Relaxed structures from a DFT study of (benzene)(1,3-cyclohexadiene)ruthenium adsorbed on bare W(110)

They can include metastable forms and reference structures, such as a clean host or a free molecule. Learned potentials proposed many of the starting structures, and made any amorphous part.

A slab (C12H14RuW64), relaxed in r2SCAN+rVV10 with the first 32 atoms held:
91
Lattice="10.9511 0 0 -3.6504 10.3248 0 0 0 28" pbc="T T F"
W 0.913 1.291 5
W 3.65 1.291 5
W 6.388 1.291 5
W 9.126 1.291 5
W 0 3.872 5
W 2.738 3.872 5
W 5.476 3.872 5
W 8.213 3.872 5
W -0.913 6.453 5
W 1.825 6.453 5
W 4.563 6.453 5
W 7.301 6.453 5
W -1.825 9.034 5
W 0.913 9.034 5
W 3.65 9.034 5
W 6.388 9.034 5
W 0 0 7.235
W 2.738 0 7.235
W 5.476 0 7.235
W 8.213 0 7.235
W -0.913 2.581 7.235
W 1.825 2.581 7.235
W 4.563 2.581 7.235
W 7.301 2.581 7.235
W -1.825 5.162 7.235
W 0.913 5.162 7.235
W 3.65 5.162 7.235
W 6.388 5.162 7.235
W -2.738 7.744 7.235
W 0 7.744 7.235
W 2.738 7.744 7.235
W 5.476 7.744 7.235
W 1.822 6.448 9.428
W 0.928 1.276 9.472
W 3.652 1.289 9.486
W 6.376 1.303 9.475
W 9.129 1.295 9.463
W -0.008 3.857 9.468
W 2.723 3.879 9.504
W 5.462 3.881 9.471
W 8.197 3.882 9.472
W -0.9 6.44 9.504
W 4.553 6.459 9.497
W 7.299 6.454 9.486
W -1.811 9.023 9.472
W 0.921 9.026 9.496
W 6.404 9.026 9.476
W 3.666 9.057 9.458
W 8.257 0.061 11.576
W 9.997 2.524 11.56
W 4.554 2.596 11.642
W 7.259 2.612 11.628
W 6.377 5.184 11.64
W -2.719 7.738 11.643
W 2.758 7.771 11.646
W -3.607 10.296 11.628
W -0.887 10.315 11.641
W 5.49 0.021 11.711
W 1.802 2.56 11.693
W 0.87 5.099 11.731
W 9.124 5.133 11.688
W 3.638 5.171 11.684
W 0.013 7.729 11.687
W 5.49 7.766 11.71
H 4.983 8.864 13.403
H 3.014 10.237 13.405
C 3.983 8.207 13.453
C 2.743 9.072 13.454
C 0.958 3.842 13.602
C -0.294 4.676 13.622
H 0.784 2.738 13.736
H -1.239 4.102 13.79
Ru 1.902 6.549 13.797
H 3.014 3.9 14.339
C 2.062 4.421 14.413
C -0.142 5.921 14.427
H -0.973 6.618 14.364
H 4.628 6.413 14.482
C 3.874 7.201 14.543
C 1.836 8.621 14.543
H 0.837 9.059 14.485
C 1.835 5.202 15.585
C 0.679 5.991 15.591
C 3.754 7.855 15.913
C 2.49 8.73 15.914
H 4.654 8.453 16.111
H 2.73 9.782 16.122
H 2.571 5.262 16.376
H 0.474 6.695 16.387
H 3.714 7.1 16.7
H 1.795 8.419 16.697

A slab (C12H14RuW64), relaxed in rev-vdW-DF2 with the first 32 atoms held:
91
Lattice="10.9873 0 0 -3.6624 10.3589 0 0 0 28.0924" pbc="T T F"
W 0.916 1.295 5.016
W 3.662 1.295 5.016
W 6.409 1.295 5.016
W 9.156 1.295 5.016
W 0 3.885 5.016
W 2.747 3.885 5.016
W 5.494 3.885 5.016
W 8.24 3.885 5.016
W -0.916 6.474 5.016
W 1.831 6.474 5.016
W 4.578 6.474 5.016
W 7.325 6.474 5.016
W -1.831 9.064 5.016
W 0.916 9.064 5.016
W 3.662 9.064 5.016
W 6.409 9.064 5.016
W 0 0 7.259
W 2.747 0 7.259
W 5.494 0 7.259
W 8.24 0 7.259
W -0.916 2.59 7.259
W 1.831 2.59 7.259
W 4.578 2.59 7.259
W 7.325 2.59 7.259
W -1.831 5.179 7.259
W 0.916 5.179 7.259
W 3.662 5.179 7.259
W 6.409 5.179 7.259
W -2.747 7.77 7.259
W 0 7.77 7.259
W 2.747 7.77 7.259
W 5.494 7.77 7.259
W 0.932 1.28 9.498
W 3.664 1.294 9.515
W 6.395 1.309 9.502
W 9.159 1.299 9.484
W -0.01 3.869 9.492
W 2.731 3.892 9.532
W 5.478 3.895 9.503
W 8.221 3.895 9.499
W -0.903 6.461 9.532
W 1.828 6.47 9.458
W 4.567 6.482 9.528
W 7.323 6.475 9.515
W -1.815 9.052 9.503
W 0.927 9.056 9.528
W 3.678 9.086 9.482
W 6.427 9.055 9.502
W 8.288 0.067 11.594
W 10.027 2.527 11.591
W 5.506 0.022 11.738
W 1.807 2.571 11.721
W 4.567 2.603 11.678
W 7.282 2.623 11.66
W 3.643 5.192 11.719
W 6.396 5.199 11.677
W 9.149 5.15 11.72
W -2.73 7.763 11.678
W 0.018 7.754 11.719
W 2.776 7.811 11.7
W 5.511 7.788 11.739
W -3.616 10.329 11.66
W -0.892 10.352 11.677
W 0.866 5.108 11.76
C 4.012 8.24 13.513
H 5.007 8.868 13.529
C 2.768 9.119 13.513
H 3.029 10.266 13.529
C 0.912 3.848 13.643
C -0.329 4.713 13.647
H 0.706 2.748 13.798
H -1.288 4.143 13.809
Ru 1.888 6.553 13.828
H 2.976 3.877 14.392
H -1.001 6.667 14.393
C 2.024 4.414 14.46
C -0.172 5.954 14.461
H 4.613 6.399 14.513
H 0.831 9.07 14.512
C 3.86 7.199 14.577
C 1.837 8.627 14.577
C 1.8 5.205 15.63
C 0.649 6.014 15.629
C 3.737 7.835 15.962
C 2.476 8.723 15.961
H 4.649 8.426 16.176
H 2.726 9.78 16.178
H 2.535 5.256 16.433
H 0.447 6.723 16.432
H 3.684 7.064 16.745
H 1.767 8.413 16.743

A slab (C12H14RuW64), relaxed in vdW-DF2 with the first 32 atoms held:
91
Lattice="11.2424 0 0 -3.7475 10.5994 0 0 0 28.7448" pbc="T T F"
W 0.937 1.325 5.133
W 3.747 1.325 5.133
W 6.558 1.325 5.133
W 9.369 1.325 5.133
W 0 3.975 5.133
W 2.811 3.975 5.133
W 5.622 3.975 5.133
W 8.431 3.975 5.133
W -0.937 6.625 5.133
W 1.873 6.625 5.133
W 4.684 6.625 5.133
W 7.495 6.625 5.133
W -1.874 9.274 5.133
W 0.937 9.274 5.133
W 3.747 9.274 5.133
W 6.558 9.274 5.133
W 0 0 7.428
W 2.811 0 7.428
W 5.622 0 7.428
W 8.431 0 7.428
W -0.937 2.65 7.428
W 1.873 2.65 7.428
W 4.684 2.65 7.428
W 7.495 2.65 7.428
W -1.874 5.299 7.428
W 0.937 5.299 7.428
W 3.747 5.299 7.428
W 6.558 5.299 7.428
W -2.811 7.95 7.428
W 0 7.95 7.428
W 2.811 7.95 7.428
W 5.622 7.95 7.428
W 0.955 1.308 9.717
W 3.749 1.324 9.738
W 6.539 1.341 9.72
W 9.371 1.328 9.703
W -0.007 3.961 9.721
W 5.603 3.988 9.723
W 8.412 3.986 9.717
W 1.873 6.622 9.705
W 7.494 6.625 9.736
W -1.857 9.261 9.724
W 3.758 9.295 9.713
W 6.577 9.262 9.72
W 2.789 3.985 9.759
W -0.92 6.607 9.758
W 4.667 6.641 9.76
W 0.956 9.263 9.76
W 8.489 0.074 11.847
W 10.252 2.579 11.851
W 4.673 2.663 11.948
W 7.447 2.682 11.926
W 6.543 5.315 11.947
W -2.805 7.941 11.946
W -3.7 10.566 11.926
W -0.918 10.587 11.948
W 5.624 0.027 12.009
W 1.859 2.623 11.989
W 3.732 5.318 11.986
W 9.356 5.274 11.977
W 0.012 7.928 11.984
W 5.629 7.962 11.996
W 0.874 5.204 12.083
W 2.857 8.021 12.058
C 2.792 9.368 13.945
C 4.084 8.553 13.968
H 2.977 10.478 14.023
C 0.965 3.913 14.074
C -0.292 4.729 14.1
H 4.995 9.182 14.103
H 0.803 2.822 14.187
H -1.22 4.148 14.228
Ru 1.918 6.685 14.188
H 3.027 3.954 14.839
C 2.076 4.471 14.899
C -0.201 5.966 14.928
H -1.048 6.64 14.884
H 4.694 6.664 14.905
H 0.826 9.224 14.895
C 3.918 7.428 14.967
C 1.831 8.804 14.96
C 1.834 5.278 16.05
C 0.657 6.055 16.061
C 3.73 8.004 16.386
C 2.434 8.866 16.379
H 2.654 9.913 16.636
H 4.608 8.612 16.652
H 2.567 5.354 16.842
H 0.453 6.755 16.859
H 3.674 7.207 17.131
H 1.717 8.514 17.124
